Relaxed structures from a DFT study of interstitial O near the interface of amorphous HfO2 on amorphous InGaZnO4

They can include metastable forms and reference structures, such as a clean host or a free molecule. Learned potentials proposed many of the starting structures, and made any amorphous part.

A periodic cell (Ga20Hf40In20O161Zn20), relaxed in r2SCAN:
261
Lattice="11 0 0 0 11 0 0 0 26.3517" pbc="T T T"
O 7.874 1.037 0.05
O 6.054 8.393 0.103
In 1.728 9.311 0.229
O 4.378 5.703 0.445
O 5.183 0.083 0.46
Ga 0.877 4.342 0.715
O 3.437 8.262 0.675
In 9.527 2.169 0.88
O 10.385 5.602 0.893
Zn 5.238 2.022 0.993
O 0.21 7.968 1.117
O 7.625 9.776 1.533
Zn 6.98 7.497 1.591
O 7.182 5.425 1.69
In 4.843 9.564 1.815
In 9.698 9.573 1.847
O 0.748 10.297 1.841
In 1.886 1.043 1.9
O 0.764 2.847 1.982
O 1.843 5.367 1.99
Zn 7.271 0.6 2.054
O 3.664 2.151 2.19
Ga 8.995 5.516 2.234
In 3.638 6.598 2.216
O 6.636 2.427 2.339
O 8.79 7.46 2.295
Ga 0.649 6.771 2.466
O 9.266 0.855 2.625
O 9.229 3.665 2.632
O 5.362 7.748 2.782
O 3.203 10.442 2.828
Zn 2.947 3.768 2.892
Zn 6.189 4.208 2.897
O 1.981 7.826 3.13
O 5.845 10.866 3.377
O 4.505 4.873 3.462
O 10.458 5.937 3.642
Ga 1.613 9.616 3.568
Zn 4.228 0.935 3.708
Zn 8.151 2.455 3.837
In 0.106 3.854 3.779
O 10.337 9.302 3.914
O 1.231 0.625 4.085
O 7.667 6.001 4.521
In 9.127 7.616 4.506
In 10.197 0.388 4.574
O 1.992 3.996 4.582
In 5.79 7.199 4.753
Ga 6.843 10.391 4.816
O 3.671 6.815 4.938
O 6.767 3.28 5.008
O 7.298 8.665 4.976
O 8.172 0.693 5.199
O 10.184 2.64 5.17
O 3.734 1.744 5.38
O 2.064 9.434 5.431
In 3.651 4.801 5.543
Ga 7.263 4.816 5.87
Zn 5.426 2.174 6.048
In 2.023 0.63 6.08
Ga 2.999 8.007 6.116
O 5.967 0.111 6.286
O 5.641 5.608 6.31
O 9.922 7.538 6.46
O 10.966 10.752 6.477
O 4.767 8.475 6.676
Zn 0.403 8.812 6.751
Ga 10.622 3.066 6.913
Ga 7.731 0.992 7.056
O 0.072 4.779 7.38
O 8.331 4.906 7.374
O 1.822 7.432 7.392
Ga 4.883 10.149 7.432
O 0.992 1.946 7.58
O 3.276 4.464 7.561
Ga 9.758 6.106 7.553
O 9.176 2.189 7.734
O 6.461 2.258 7.684
Zn 5.595 6.983 7.702
O 3.151 10.729 7.692
O 8.46 10.596 8.017
Zn 1.739 5.602 8.063
In 10.391 0.403 8.407
O 7.205 7.287 8.695
O 0.618 9.572 8.833
In 7.785 3.485 8.907
O 5.768 10.415 8.988
Zn 2.081 2.361 9.08
Ga 4.207 4.564 9.243
O 4.495 6.482 9.19
In 7.564 9.218 9.243
O 10.234 6.665 9.292
Ga 2.389 10.066 9.277
Zn 5.483 1.364 9.403
O 3.97 2.7 9.542
O 6.092 4.535 9.977
O 2.417 5.361 10.05
Ga 10.909 8.322 10.009
O 3.61 8.949 10.063
O 2.142 0.59 10.207
O 9.967 1.012 10.328
O 7.099 2.029 10.287
Ga 3.153 7.13 10.45
O 8.985 3.996 10.591
In 6.318 6.635 10.56
O 9.297 9.027 10.561
Ga 9.628 5.712 10.764
O 1.335 2.829 10.882
O 1.352 7.722 10.975
O 6.512 8.812 11.093
Ga 4.904 9.808 11.187
O 5.045 0.637 11.274
In 8.22 0.699 11.34
Zn 0.581 0.967 11.382
In 3.418 1.881 11.543
Ga 1.703 4.457 11.633
O 8.189 6.456 11.631
Zn 6.706 3.411 11.689
O 4.52 6.762 11.805
O 10.986 5.233 11.914
O 3.49 3.97 12.122
O 0.221 10.158 12.297
In 9.781 3.295 12.478
In 8.631 8.45 12.509
O 1.693 9.915 12.526
O 7.878 2.19 12.897
Ga 4.413 5.305 12.898
Ga 1.254 8.16 12.874
O 4.33 9.444 12.911
O 8.217 10.524 12.999
O 6.163 4.591 13.132
O 10.795 1.65 13.164
O 10.52 7.575 13.322
O 2.806 1.235 13.391
O 2.129 6.603 13.444
O 1.182 3.966 13.609
Zn 7.733 5.824 13.726
Zn 5.638 8.402 13.694
O 7.315 7.687 13.882
Zn 10.262 10.823 13.887
O 9.392 4.664 14.004
Zn 3.125 10.381 14.078
Hf 0.248 5.755 14.155
Hf 1.451 2.181 14.469
Hf 7.407 1.004 14.648
O 4.285 5.54 14.739
O 1.822 8.722 14.868
O 5.649 2.267 15.082
O 0.644 0.295 15.431
Hf 5.673 4.246 15.409
Hf 3.033 7.144 15.363
O 8.951 10.913 15.379
O 4.764 8.216 15.454
O 8.426 2.388 15.715
O 7.35 5.207 15.671
O 6.083 10.829 15.727
O 2.875 2.665 15.879
O 0.095 2.8 15.949
O 1.657 5.666 15.857
O 10.212 6.038 15.923
O 3.28 10.769 16.01
Hf 9.196 4.292 16.209
Hf 4.491 1.261 16.509
Hf 10.001 1.162 16.563
Hf 1.314 9.736 16.697
O 7.542 7.986 16.944
Hf 5.911 9.07 16.873
O 2.432 7.824 17.23
O 10.822 8.26 17.161
O 5.384 4.302 17.345
Hf 1.759 3.363 17.507
Hf 0.612 6.422 17.478
O 10.879 4.351 17.672
O 10.485 10.614 17.794
O 5.829 1.47 18.026
O 8.307 4.611 17.97
O 5.131 7.432 17.987
Hf 6.75 6.109 18.174
Hf 9.05 8.726 18.151
O 9.311 1.961 18.295
O 3.456 2.277 18.277
O 2.259 10.267 18.346
O 7.905 10.349 18.508
O 2.112 5.144 18.586
O 5.074 9.946 18.557
O 1.007 1.983 18.673
Hf 3.535 8.503 19.037
Hf 5.206 3.213 19.15
O 8.128 7.176 19.235
Hf 9.819 3.748 19.308
O 10.584 6.15 19.338
Hf 9.687 0.39 19.634
Hf 6.302 0.26 19.747
Hf 2.551 0.835 19.684
O 5.843 5.281 19.721
O 1.656 7.773 19.728
O 9.983 9.016 19.966
O 6.833 2.491 20.159
O 4.551 1.267 20.38
Hf 1.374 5.765 20.399
O 0.525 0.176 20.617
O 8.634 4.75 20.552
O 2.981 9.924 20.632
O 0.404 4.031 20.732
O 4.254 7.592 20.687
O 9.694 2.171 20.757
O 4.158 3.824 20.793
O 8.107 0.145 20.888
Hf 9.254 6.652 20.942
Hf 0.793 9.129 21.062
O 2.266 2.001 21.384
O 5.981 9.924 21.455
Hf 4.668 5.711 21.597
Hf 7.508 3.532 21.739
O 0.149 7.024 21.773
Hf 0.376 2.225 21.871
O 7.909 7.819 21.866
O 2.542 5.922 22.005
Hf 4.113 2.325 22.321
O 6.51 5.201 22.294
Hf 4.178 9.215 22.266
Hf 7.895 9.771 22.383
O 2.08 8.681 22.622
O 10.077 9.551 22.568
O 4.017 0.217 22.843
O 6.148 2.404 22.875
O 8.953 5.64 22.875
O 5.092 7.38 23.109
O 4.15 4.281 23.215
O 8.695 2.897 23.253
O 0.61 0.805 23.452
O 0.393 3.387 23.521
Hf 1.524 6.957 23.467
Hf 7.242 6.722 23.573
O 8.511 0.119 23.996
O 7.262 8.76 24.114
O 3.256 2.115 24.297
Hf 9.688 4.407 24.348
Hf 10.39 10.415 24.372
O 3.956 9.258 24.52
O 6.115 0.294 24.56
Hf 7.303 1.979 24.574
O 0.086 6.011 24.61
O 2.946 6.327 24.713
Hf 4.117 0.235 24.869
O 5.887 5.822 24.893
O 0.602 8.62 24.885
Hf 1.197 2.059 25.002
Hf 4.004 4.339 25.181
O 8.474 6.341 25.277
Hf 4.574 7.405 25.325
O 8.244 3.584 25.623
O 5.571 3.052 25.722
Hf 7.261 10.015 25.787
O 10.783 0.809 25.916
O 10.746 3.346 25.925
Hf 10.145 7.268 25.872
O 9.295 9.252 25.905
O 2.261 3.682 26.011
O 2.373 0.38 26.11
Zn 6.86 4.819 26.244

A periodic cell (Ga20Hf40In20O161Zn20, charge +1, net moment 1 μB), relaxed in r2SCAN:
261
Lattice="11 0 0 0 11 0 0 0 26.3517" pbc="T T T"
O 7.889 1.035 0.038
O 6.07 8.397 0.082
In 1.734 9.33 0.219
O 4.38 5.716 0.44
O 5.194 0.086 0.461
Ga 0.884 4.348 0.722
O 3.444 8.277 0.672
In 9.53 2.171 0.885
O 10.396 5.612 0.884
Zn 5.25 2.025 0.993
O 0.221 7.981 1.111
O 7.637 9.773 1.523
Zn 6.996 7.51 1.58
O 7.193 5.433 1.684
In 4.853 9.571 1.819
In 9.711 9.583 1.846
O 0.765 10.304 1.842
In 1.904 1.048 1.916
O 0.784 2.852 1.989
O 1.853 5.373 1.995
Zn 7.281 0.594 2.055
O 3.683 2.157 2.199
Ga 9.007 5.517 2.225
In 3.645 6.605 2.212
O 6.656 2.426 2.336
O 8.803 7.463 2.292
Ga 0.657 6.781 2.462
O 9.278 0.85 2.62
O 9.244 3.668 2.63
O 5.374 7.75 2.772
O 3.222 10.447 2.839
Zn 2.962 3.777 2.891
Zn 6.2 4.207 2.877
O 1.996 7.826 3.133
O 5.864 10.864 3.384
O 4.527 4.881 3.463
O 10.47 5.94 3.637
Ga 1.634 9.614 3.571
Zn 4.254 0.942 3.712
Zn 8.166 2.453 3.834
In 0.121 3.861 3.781
O 10.354 9.296 3.913
O 1.249 0.614 4.091
O 7.684 5.984 4.524
In 9.139 7.611 4.5
In 10.213 0.382 4.569
O 2.01 3.993 4.587
In 5.808 7.17 4.733
Ga 6.859 10.375 4.821
O 6.792 3.256 5.027
O 3.694 6.808 4.955
O 7.305 8.646 4.978
O 8.19 0.675 5.198
O 10.202 2.627 5.159
O 3.757 1.742 5.389
O 2.088 9.421 5.442
In 3.67 4.788 5.547
Ga 7.282 4.799 5.874
In 2.052 0.616 6.077
Zn 5.45 2.162 6.059
Ga 3.03 8 6.136
O 5.995 0.096 6.302
O 5.659 5.587 6.319
O 9.944 7.523 6.457
O 10.989 10.733 6.469
O 4.788 8.472 6.704
Zn 0.43 8.794 6.719
Ga 10.647 3.039 6.902
Ga 7.751 0.978 7.05
O 0.106 4.754 7.352
O 8.351 4.891 7.381
O 1.844 7.415 7.404
Ga 9.793 6.074 7.526
Ga 4.918 10.143 7.456
O 1.016 1.923 7.577
O 3.292 4.427 7.576
O 6.481 2.237 7.705
O 9.198 2.17 7.729
Zn 5.642 6.979 7.69
O 3.191 10.744 7.704
O 8.479 10.572 8
Zn 1.761 5.581 8.057
In 10.411 0.372 8.387
O 7.239 7.278 8.707
O 0.663 9.554 8.832
In 7.816 3.462 8.911
Zn 2.15 2.377 9.029
O 5.79 10.406 9.03
Ga 4.242 4.564 9.237
O 4.529 6.484 9.179
In 7.614 9.205 9.245
O 10.298 6.601 9.275
Ga 2.421 10.084 9.278
Zn 5.498 1.359 9.417
O 4.005 2.703 9.583
Ga 10.966 8.252 9.95
O 6.114 4.526 9.982
O 2.457 5.367 10.065
O 3.628 8.962 10.091
O 2.15 0.611 10.204
O 9.934 0.961 10.299
O 7.105 2.031 10.309
Ga 3.2 7.127 10.442
O 9.379 8.962 10.55
O 9.035 3.955 10.594
In 6.341 6.622 10.557
O 1.353 2.877 10.823
Ga 9.656 5.678 10.753
O 1.396 7.726 11.002
O 6.572 8.814 11.103
Ga 4.957 9.805 11.187
O 5.065 0.64 11.324
Zn 0.546 1.145 11.297
In 8.207 0.69 11.355
In 3.408 1.861 11.563
Ga 1.708 4.474 11.631
O 8.208 6.409 11.618
Zn 6.65 3.392 11.692
O 4.544 6.737 11.799
O 0.005 5.252 11.935
O 3.448 3.933 12.208
O 0.311 10.308 12.248
O 1.575 9.865 12.299
In 9.723 3.299 12.521
In 8.637 8.392 12.468
O 7.811 2.148 12.932
Ga 4.397 5.298 12.91
Ga 1.285 8.079 12.921
O 4.365 9.419 12.914
O 8.336 10.462 12.97
O 10.711 1.613 13.139
O 6.142 4.564 13.147
O 2.665 1.095 13.347
O 10.543 7.589 13.348
O 2.157 6.523 13.436
O 1.099 3.887 13.636
Zn 7.702 5.807 13.743
Zn 5.662 8.405 13.785
O 7.335 7.67 13.869
Zn 10.094 10.849 13.912
O 9.363 4.667 14.018
Hf 0.251 5.714 14.172
Zn 3.279 10.361 14.15
Hf 1.381 2.103 14.492
Hf 7.275 1.068 14.696
O 1.892 8.762 14.727
O 4.299 5.571 14.754
O 5.54 2.278 15.132
O 0.48 0.23 15.384
Hf 5.648 4.259 15.445
Hf 3.067 7.171 15.357
O 8.76 10.932 15.432
O 4.773 8.253 15.519
O 8.314 2.425 15.748
O 7.332 5.204 15.685
O 5.941 10.841 15.724
O 1.651 5.698 15.842
O 2.788 2.616 15.89
O 10.203 6.021 15.926
O 0.009 2.751 15.953
O 3.13 10.797 16.035
Hf 9.168 4.299 16.229
Hf 4.433 1.225 16.579
Hf 9.868 1.158 16.574
Hf 1.274 9.737 16.68
O 7.54 7.837 16.927
Hf 5.998 9.125 16.999
O 10.794 8.255 17.124
O 2.408 7.868 17.185
O 5.353 4.367 17.37
Hf 1.714 3.329 17.531
Hf 0.599 6.423 17.472
O 10.859 4.338 17.675
O 10.337 10.6 17.779
O 5.844 1.542 18.019
O 8.292 4.614 17.99
O 5.163 7.534 18.071
Hf 9.001 8.692 18.13
Hf 6.761 6.126 18.168
O 9.254 1.94 18.327
O 3.426 2.272 18.294
O 7.531 10.104 18.294
O 2.093 10.276 18.371
O 4.868 10.104 18.478
O 2.098 5.133 18.568
O 0.946 1.958 18.706
Hf 3.51 8.538 19.037
Hf 5.201 3.255 19.172
Hf 9.808 3.726 19.323
O 10.58 6.165 19.333
O 8.136 7.173 19.263
Hf 6.279 0.292 19.698
Hf 9.832 0.397 19.667
Hf 2.559 0.826 19.715
O 5.834 5.307 19.737
O 1.652 7.77 19.703
O 9.988 9.106 19.911
O 6.821 2.515 20.181
O 4.553 1.29 20.384
Hf 1.378 5.77 20.388
O 8.637 4.736 20.558
O 2.988 9.935 20.619
O 8.133 0.075 20.7
O 0.588 0.186 20.678
O 0.394 4.051 20.732
O 4.242 7.626 20.691
O 9.728 2.158 20.786
O 4.143 3.851 20.799
Hf 9.255 6.628 20.96
Hf 0.796 9.117 21.06
O 2.277 2.032 21.38
O 5.989 9.961 21.428
Hf 4.666 5.743 21.596
Hf 7.488 3.565 21.765
O 0.149 7.049 21.758
Hf 0.399 2.264 21.905
O 7.929 7.835 21.856
O 2.536 5.937 21.997
Hf 4.118 2.348 22.331
O 6.507 5.237 22.3
Hf 4.189 9.231 22.269
Hf 7.906 9.791 22.33
O 10.091 9.582 22.53
O 2.091 8.691 22.607
O 4.019 0.232 22.84
O 6.147 2.421 22.887
O 8.95 5.65 22.877
O 5.099 7.408 23.107
O 4.155 4.302 23.216
O 8.696 2.927 23.259
O 0.624 0.83 23.461
O 0.406 3.419 23.542
Hf 1.53 6.971 23.469
Hf 7.246 6.753 23.58
O 8.518 0.152 23.939
O 7.279 8.797 24.076
O 3.265 2.132 24.3
Hf 9.691 4.424 24.367
Hf 10.386 10.436 24.355
O 3.955 9.274 24.518
O 6.121 0.309 24.56
Hf 7.313 1.99 24.58
O 0.085 6.032 24.601
O 2.947 6.34 24.708
Hf 4.125 0.25 24.869
O 5.893 5.843 24.89
O 0.608 8.638 24.872
Hf 1.207 2.063 25.023
Hf 4.008 4.348 25.183
O 8.48 6.361 25.276
Hf 4.573 7.418 25.329
O 8.25 3.594 25.636
O 5.578 3.065 25.727
Hf 7.264 10.022 25.775
O 10.785 0.806 25.912
O 10.751 3.346 25.936
Hf 10.153 7.29 25.868
O 9.298 9.269 25.881
O 2.267 3.693 26.015
O 2.383 0.403 26.114
Zn 6.858 4.83 26.24

A periodic cell (Ga20Hf40In20O161Zn20, charge +2), relaxed in r2SCAN:
261
Lattice="11 0 0 0 11 0 0 0 26.3517" pbc="T T T"
O 7.871 1.008 0.069
O 6.078 8.387 0.087
In 1.735 9.322 0.214
O 4.398 5.719 0.443
O 5.198 0.091 0.459
Ga 0.891 4.357 0.721
O 3.446 8.269 0.674
In 9.521 2.189 0.883
O 10.391 5.612 0.887
Zn 5.233 2.041 0.989
O 0.217 7.984 1.11
O 7.611 9.776 1.549
Zn 7.002 7.521 1.591
O 7.189 5.426 1.703
In 4.839 9.571 1.809
In 9.723 9.601 1.833
O 0.779 10.306 1.838
In 1.9 1.055 1.913
Zn 7.263 0.605 2.017
O 0.798 2.87 1.999
O 1.865 5.392 1.978
O 3.685 2.156 2.193
Ga 9.012 5.517 2.232
In 3.658 6.606 2.246
O 6.692 2.432 2.298
O 8.8 7.472 2.266
Ga 0.666 6.789 2.458
O 9.262 0.829 2.6
O 9.246 3.665 2.637
O 5.386 7.765 2.775
O 3.232 10.453 2.848
Zn 2.949 3.774 2.884
Zn 6.224 4.196 2.937
O 1.997 7.839 3.127
O 5.887 10.911 3.345
O 4.524 4.859 3.448
O 10.463 5.953 3.624
Ga 1.635 9.623 3.571
Zn 4.245 0.947 3.715
In 0.121 3.87 3.793
Zn 8.197 2.454 3.867
O 10.347 9.302 3.896
O 1.244 0.621 4.085
O 7.686 6.011 4.516
In 9.146 7.624 4.506
In 10.213 0.377 4.575
O 2.008 4.016 4.578
In 5.813 7.215 4.754
Ga 6.867 10.407 4.799
O 3.697 6.813 4.908
O 7.32 8.682 4.947
O 6.767 3.298 4.974
O 8.189 0.709 5.187
O 10.19 2.632 5.159
O 3.745 1.753 5.379
O 2.086 9.429 5.432
In 3.675 4.8 5.539
Ga 7.278 4.822 5.865
In 2.043 0.619 6.083
Zn 5.435 2.179 6.051
Ga 3.023 7.995 6.103
O 5.98 0.112 6.266
O 5.657 5.611 6.302
O 9.943 7.528 6.456
O 10.984 10.736 6.466
O 4.792 8.469 6.661
Zn 0.434 8.795 6.74
Ga 10.634 3.043 6.91
Ga 7.745 0.984 7.054
O 0.097 4.758 7.346
O 8.346 4.89 7.367
O 1.851 7.405 7.376
Ga 4.91 10.143 7.42
Ga 9.785 6.079 7.529
O 1.005 1.924 7.579
O 3.301 4.431 7.558
O 9.189 2.173 7.735
O 6.475 2.252 7.678
Zn 5.618 6.981 7.698
O 3.182 10.729 7.696
Zn 1.762 5.574 8.045
O 8.476 10.573 7.987
In 10.405 0.373 8.394
O 7.22 7.279 8.704
O 0.657 9.55 8.817
In 7.796 3.472 8.907
O 5.793 10.414 8.98
Zn 2.119 2.348 9.059
Ga 4.228 4.552 9.235
O 4.51 6.475 9.175
In 7.592 9.21 9.234
O 10.269 6.614 9.275
Ga 2.422 10.065 9.278
Zn 5.485 1.342 9.407
O 3.992 2.685 9.565
O 6.101 4.525 9.978
O 2.44 5.345 10.048
Ga 10.941 8.271 9.951
O 3.63 8.949 10.096
O 2.15 0.581 10.216
O 9.95 0.968 10.311
O 7.09 2.021 10.291
Ga 3.18 7.113 10.434
O 9.35 8.985 10.536
O 8.998 3.969 10.595
In 6.327 6.627 10.56
Ga 9.642 5.686 10.755
O 1.352 2.833 10.861
O 1.377 7.717 10.968
O 6.556 8.819 11.098
Ga 4.934 9.777 11.222
O 5.051 0.614 11.3
In 8.207 0.692 11.343
Zn 0.559 1.054 11.343
In 3.414 1.864 11.557
Ga 1.704 4.455 11.627
O 8.198 6.426 11.625
Zn 6.664 3.402 11.686
O 4.527 6.746 11.791
O 10.995 5.231 11.923
O 3.466 3.944 12.175
O 0.3 10.253 12.306
In 9.729 3.3 12.505
In 8.637 8.413 12.466
O 1.648 9.875 12.462
O 7.816 2.158 12.915
Ga 4.4 5.307 12.902
Ga 1.266 8.088 12.868
O 4.374 9.442 12.966
O 8.323 10.483 12.976
O 6.147 4.577 13.143
O 10.731 1.643 13.159
O 10.533 7.578 13.328
O 2.721 1.161 13.376
O 2.149 6.56 13.439
O 1.139 3.925 13.634
Zn 7.709 5.814 13.738
Zn 5.673 8.452 13.846
O 7.329 7.681 13.866
Zn 10.151 10.84 13.89
O 9.372 4.667 14.016
Zn 3.129 10.366 14.103
Hf 0.252 5.732 14.165
Hf 1.395 2.145 14.489
Hf 7.314 1.049 14.678
O 4.295 5.566 14.747
O 1.87 8.749 14.797
O 5.572 2.27 15.121
O 0.524 0.248 15.401
Hf 5.652 4.254 15.43
Hf 3.063 7.166 15.366
O 8.821 10.924 15.406
O 4.792 8.232 15.555
O 8.349 2.41 15.737
O 7.337 5.199 15.683
O 5.987 10.83 15.729
O 1.657 5.696 15.845
O 2.813 2.63 15.896
O 10.209 6.021 15.928
O 0.036 2.767 15.963
O 3.159 10.786 16.024
Hf 9.177 4.297 16.221
Hf 4.445 1.226 16.552
Hf 9.902 1.157 16.568
Hf 1.282 9.73 16.682
O 7.55 7.834 16.931
Hf 6.017 9.135 17.018
O 10.805 8.25 17.136
O 2.421 7.845 17.213
O 5.364 4.362 17.364
Hf 1.724 3.328 17.533
Hf 0.608 6.416 17.472
O 10.864 4.339 17.685
O 10.348 10.594 17.783
O 5.84 1.526 18.019
O 8.299 4.606 17.989
O 5.171 7.521 18.079
Hf 9.016 8.683 18.135
Hf 6.769 6.116 18.156
O 9.264 1.933 18.325
O 3.433 2.265 18.294
O 7.551 10.103 18.305
O 2.124 10.267 18.371
O 4.889 10.082 18.508
O 2.103 5.128 18.578
O 0.954 1.951 18.706
Hf 3.512 8.53 19.034
Hf 5.203 3.247 19.157
Hf 9.805 3.719 19.317
O 10.586 6.168 19.341
O 8.139 7.165 19.264
Hf 6.278 0.286 19.701
Hf 9.825 0.391 19.665
Hf 2.559 0.822 19.707
O 5.843 5.299 19.737
O 1.657 7.767 19.724
O 9.989 9.096 19.925
O 6.819 2.506 20.181
O 4.552 1.281 20.39
Hf 1.376 5.761 20.389
O 8.642 4.732 20.565
O 2.981 9.926 20.631
O 8.129 0.07 20.711
O 0.583 0.183 20.677
O 0.393 4.042 20.736
O 4.252 7.621 20.698
O 9.718 2.153 20.79
O 4.144 3.844 20.789
Hf 9.257 6.626 20.955
Hf 0.805 9.114 21.063
O 2.275 2.025 21.382
O 5.987 9.955 21.444
Hf 4.668 5.731 21.583
Hf 7.491 3.554 21.756
O 0.147 7.047 21.771
Hf 0.395 2.256 21.899
O 7.924 7.827 21.863
O 2.539 5.934 22.001
Hf 4.112 2.339 22.316
O 6.504 5.224 22.305
Hf 4.187 9.226 22.266
Hf 7.909 9.786 22.331
O 10.077 9.587 22.546
O 2.089 8.685 22.624
O 4.009 0.228 22.842
O 6.146 2.414 22.894
O 8.949 5.65 22.888
O 5.099 7.393 23.122
O 4.151 4.294 23.203
O 8.683 2.924 23.27
O 0.619 0.825 23.47
O 0.396 3.412 23.543
Hf 1.522 6.961 23.465
Hf 7.246 6.745 23.574
O 8.502 0.146 23.97
O 7.277 8.787 24.081
O 3.266 2.139 24.301
Hf 9.69 4.416 24.369
Hf 10.385 10.437 24.363
O 3.956 9.271 24.527
O 6.11 0.305 24.561
Hf 7.295 1.992 24.576
O 0.076 6.03 24.611
O 2.945 6.328 24.718
Hf 4.112 0.251 24.864
O 5.874 5.818 24.893
O 0.59 8.641 24.879
Hf 1.2 2.067 25.024
Hf 4.004 4.335 25.16
O 8.459 6.349 25.29
Hf 4.561 7.415 25.323
O 5.581 3.064 25.722
O 8.251 3.573 25.659
Hf 7.253 10.012 25.755
O 10.77 0.819 25.923
O 10.755 3.356 25.941
Hf 10.139 7.283 25.877
O 9.284 9.273 25.912
O 2.271 3.692 26.016
O 2.376 0.4 26.111
Zn 6.86 4.83 26.254
